Relaxed structures: Cmcm YGe(001) on I-42m Cu2ZnGeS4(110)

5 cells of YGe(001) on 3 of Cu2ZnGeS4(110), with [010] along [001]; the film is strained by +4.4% and −1.0% in the plane and −1.4% along its normal. The learned potential PET-MAD placed the film on the substrate, for up to three pairs of terminations. DFT then relaxed up to 6 Å on each side of the interface, with the rest of the substrate held and the rest of the film rigid, and the same atoms of each slab alone.

The interface (36 Cu, 48 Ge, 72 S, 30 Y and 18 Zn atoms), relaxed in r2SCAN+rVV10:
204
Lattice="-8.6539 6.0871 0 -2.0954 -12.1741 0 0 0 48" pbc="T T F"
S -9.797 -6.612 6.931
S -3.329 -6.612 6.931
S -5.516 -0.525 6.931
Cu -2.871 -8.522 7.663
Cu -5.057 -2.435 7.663
Cu -7.243 3.652 7.663
S -6.459 -6.688 8.768
Ge -4.272 -6.17 8.822
S -8.646 -0.601 8.768
S -2.178 -0.601 8.768
Ge -6.458 -0.083 8.822
Ge -8.644 6.004 8.822
S -2.116 -9.954 9.021
S -4.302 -3.867 9.021
S -6.488 2.22 9.021
Zn -6.632 -8.822 9.425
Zn -8.818 -2.735 9.425
Zn -2.35 -2.735 9.425
S -9.669 -6.813 10.745
S -3.202 -6.813 10.745
Cu -7.466 -6.186 10.735
S -5.388 -0.726 10.745
Cu -9.652 -0.099 10.735
Cu -3.184 -0.099 10.735
Cu -3.199 -9.074 10.847
Cu -5.386 -2.987 10.847
Cu -7.572 3.1 10.847
S -7.495 -3.846 10.912
S -1.027 -3.846 10.912
S -3.213 2.241 10.912
S -2.093 -9.833 12.687
S -6.485 -6.88 12.687
Zn -4.282 -6.087 12.687
S -4.279 -3.745 12.687
Ge -8.608 -3.043 12.687
Ge -2.141 -3.043 12.687
S -8.671 -0.793 12.687
S -2.203 -0.793 12.687
Zn -6.468 0 12.687
Zn 0 0 12.687
S -6.466 2.342 12.687
Ge -4.327 3.044 12.687
Cu -3.188 -9.131 14.548
Cu -7.515 -6.087 14.548
Cu -1.048 -6.087 14.548
S -7.508 -3.818 14.492
S -1.04 -3.818 14.492
Cu -5.375 -3.044 14.548
Cu -3.234 0 14.548
S -3.226 2.269 14.492
Cu -7.561 3.043 14.548
S -3.181 -6.861 14.604
S -5.367 -0.774 14.604
S -7.553 5.313 14.604
S -2.158 -9.924 16.409
S -6.42 -6.789 16.409
Ge -4.282 -6.087 16.409
S -4.344 -3.837 16.409
Zn -8.608 -3.043 16.409
Zn -2.141 -3.043 16.409
S -8.607 -0.702 16.409
S -2.139 -0.702 16.409
Ge -6.468 0 16.409
Ge 0 0 16.409
S -6.53 2.25 16.409
Zn -4.327 3.043 16.409
S -3.181 -6.861 18.213
S -5.367 -0.774 18.213
S -7.553 5.313 18.213
Cu -3.188 -9.131 18.269
Cu -7.515 -6.087 18.269
Cu -1.048 -6.087 18.269
S -7.508 -3.818 18.325
S -1.04 -3.818 18.325
Cu -5.375 -3.043 18.269
Cu -3.234 0 18.269
S -3.226 2.269 18.325
Cu -7.561 3.043 18.269
S -2.093 -9.833 20.13
S -6.485 -6.88 20.13
Zn -4.282 -6.087 20.13
S -4.279 -3.745 20.13
Ge -8.608 -3.043 20.13
Ge -2.141 -3.043 20.13
S -8.671 -0.793 20.13
S -2.203 -0.793 20.13
Zn -6.468 0 20.13
Zn 0 0 20.13
S -6.466 2.342 20.13
Ge -4.327 3.043 20.13
S -7.508 -3.818 21.934
S -1.04 -3.818 21.934
S -3.226 2.269 21.934
Cu -3.188 -9.131 21.99
S -3.181 -6.861 22.046
Cu -7.515 -6.087 21.99
Cu -1.048 -6.087 21.99
Cu -5.375 -3.043 21.99
S -5.367 -0.774 22.046
Cu -3.234 0 21.99
Cu -7.561 3.043 21.99
S -7.553 5.313 22.046
S -6.421 -6.787 23.848
Ge -4.273 -6.088 23.838
Zn -8.658 -3.008 23.796
Zn -2.158 -3.022 23.814
Ge -6.479 0.013 23.829
Ge -0.024 -0.004 23.824
Zn -4.335 3.042 23.846
S -2.193 -9.918 23.889
S -4.362 -3.829 23.862
S -8.632 -0.67 23.89
S -2.178 -0.675 23.881
S -6.55 2.267 23.892
S -7.586 5.282 25.629
S -3.173 -6.854 25.676
Cu -7.57 -6.03 25.664
S -7.549 -3.767 25.674
S -1.042 -3.802 25.669
Cu -5.395 -3.029 25.739
S -5.407 -0.73 25.664
S -5.342 -9.884 25.756
Cu -3.185 -9.163 25.823
Cu -3.215 -0.002 25.825
Cu -9.627 0.001 25.854
Cu -7.493 2.941 25.893
Zn -4.643 -5.792 27.077
Zn -0.403 0.134 27.111
Zn -6.812 0.34 27.165
Ge -6.349 -8.91 27.533
Ge -8.661 -3.111 27.531
Ge -2.197 -3.116 27.485
S -6.641 -6.692 27.602
S -4.369 -3.643 27.657
S -2.321 -0.865 27.727
S -2.179 -9.877 27.752
S -8.709 -0.834 27.795
S -6.369 2.477 27.843
S -0.929 -4.109 29.005
S -5.024 -9.037 29.385
S -7.782 -3.876 29.456
Cu -9.296 -0.155 30.213
Cu -3.14 -9.969 30.262
Cu -6.287 -5.123 30.531
Y -4.12 -6.829 31.154
Y -9.481 -5.321 31.169
Ge -4.491 -3.629 31.227
Y -7.05 -1.912 31.219
Ge -1.864 0.044 31.176
Ge -7.445 1.207 31.199
Y -4.506 1.91 31.201
Ge -1.651 -8.271 31.299
Y -1.511 -3.011 31.287
Ge -7.272 -7.177 31.391
Ge -5.806 -8.156 33.23
Ge -3.256 -4.553 33.229
Ge -8.848 -3.246 33.195
Y -3.828 -1.328 33.191
Ge -0.616 -0.801 33.212
Y -9.44 -0.103 33.238
Ge -6.259 0.306 33.23
Y -6.914 3.504 33.217
Y -3.361 -9.871 33.256
Y -6.388 -4.986 33.35
Ge -1.63 -8.34 35.247
Y -4.014 -6.671 35.244
Y -9.632 -5.446 35.228
Ge -4.651 -3.461 35.237
Y -1.448 -3.008 35.187
Y -7.055 -1.797 35.22
Ge -2.108 0.171 35.219
Ge -7.714 1.387 35.229
Y -4.5 1.841 35.2
Ge -7.253 -7.147 35.257
Y -3.331 -9.886 37.163
Ge -5.736 -8.197 37.151
Y -6.374 -5.016 37.163
Ge -3.167 -4.544 37.151
Ge -8.778 -3.327 37.151
Y -3.805 -1.364 37.163
Ge -0.598 -0.892 37.151
Y -9.416 -0.146 37.163
Ge -6.209 0.325 37.151
Y -6.847 3.506 37.163
Ge -1.579 -8.389 39.136
Ge -7.19 -7.172 39.136
Ge -4.621 -3.519 39.136
Ge -2.052 0.133 39.136
Ge -7.664 1.35 39.136
Y -3.994 -6.693 39.151
Y -9.605 -5.476 39.151
Y -1.425 -3.041 39.151
Y -7.036 -1.824 39.151
Y -4.467 1.829 39.151
Y -3.279 -9.921 41.058
Ge -5.909 -8.074 41.144
Y -6.322 -5.052 41.058
Ge -3.34 -4.421 41.144
Ge -8.951 -3.204 41.144
Y -3.753 -1.399 41.058
Ge -0.771 -0.769 41.144
Y -9.364 -0.182 41.058
Ge -6.382 0.448 41.144
Y -6.795 3.47 41.058

The strained slab of Cmcm YGe(001) alone (30 Ge and 30 Y atoms), relaxed in r2SCAN+rVV10:
60
Lattice="-8.6539 6.0871 0 -2.0954 -12.1741 0 0 0 23.04" pbc="T T F"
Ge -7.06 -7.252 6.53
Ge -4.491 -3.6 6.53
Ge -10.102 -2.382 6.53
Ge -1.922 0.052 6.53
Ge -7.533 1.27 6.53
Y -4.078 -6.626 6.661
Y -9.69 -5.409 6.661
Y -1.509 -2.974 6.661
Y -7.121 -1.756 6.661
Y -4.552 1.896 6.661
Y -3.385 -9.844 8.547
Y -6.428 -4.974 8.547
Y -3.859 -1.322 8.547
Y -9.47 -0.105 8.547
Y -6.901 3.548 8.547
Ge -5.82 -8.135 8.56
Ge -3.251 -4.483 8.56
Ge -8.863 -3.265 8.56
Ge -0.682 -0.831 8.56
Ge -6.294 0.387 8.56
Y -4.047 -6.64 10.543
Y -9.659 -5.423 10.543
Y -1.478 -2.988 10.543
Y -7.09 -1.771 10.543
Y -4.521 1.881 10.543
Ge -1.667 -8.315 10.556
Ge -7.278 -7.098 10.556
Ge -4.709 -3.445 10.556
Ge -2.14 0.207 10.556
Ge -7.752 1.424 10.556
Y -3.379 -9.847 12.486
Ge -5.784 -8.158 12.474
Y -6.422 -4.978 12.486
Ge -3.215 -4.506 12.474
Ge -8.826 -3.289 12.474
Y -3.853 -1.325 12.486
Ge -0.646 -0.854 12.474
Y -9.464 -0.108 12.486
Ge -6.257 0.364 12.474
Y -6.895 3.544 12.486
Ge -1.627 -8.351 14.459
Ge -7.238 -7.133 14.459
Y -4.042 -6.655 14.474
Y -9.653 -5.437 14.474
Ge -4.669 -3.481 14.459
Y -1.473 -3.003 14.474
Y -7.084 -1.785 14.474
Ge -2.1 0.171 14.459
Ge -7.712 1.389 14.459
Y -4.515 1.867 14.474
Y -3.327 -9.883 16.381
Y -6.37 -5.013 16.381
Y -3.801 -1.361 16.381
Y -9.412 -0.144 16.381
Y -6.844 3.509 16.381
Ge -5.957 -8.035 16.466
Ge -3.388 -4.383 16.466
Ge -8.999 -3.166 16.466
Ge -0.819 -0.731 16.466
Ge -6.431 0.486 16.466
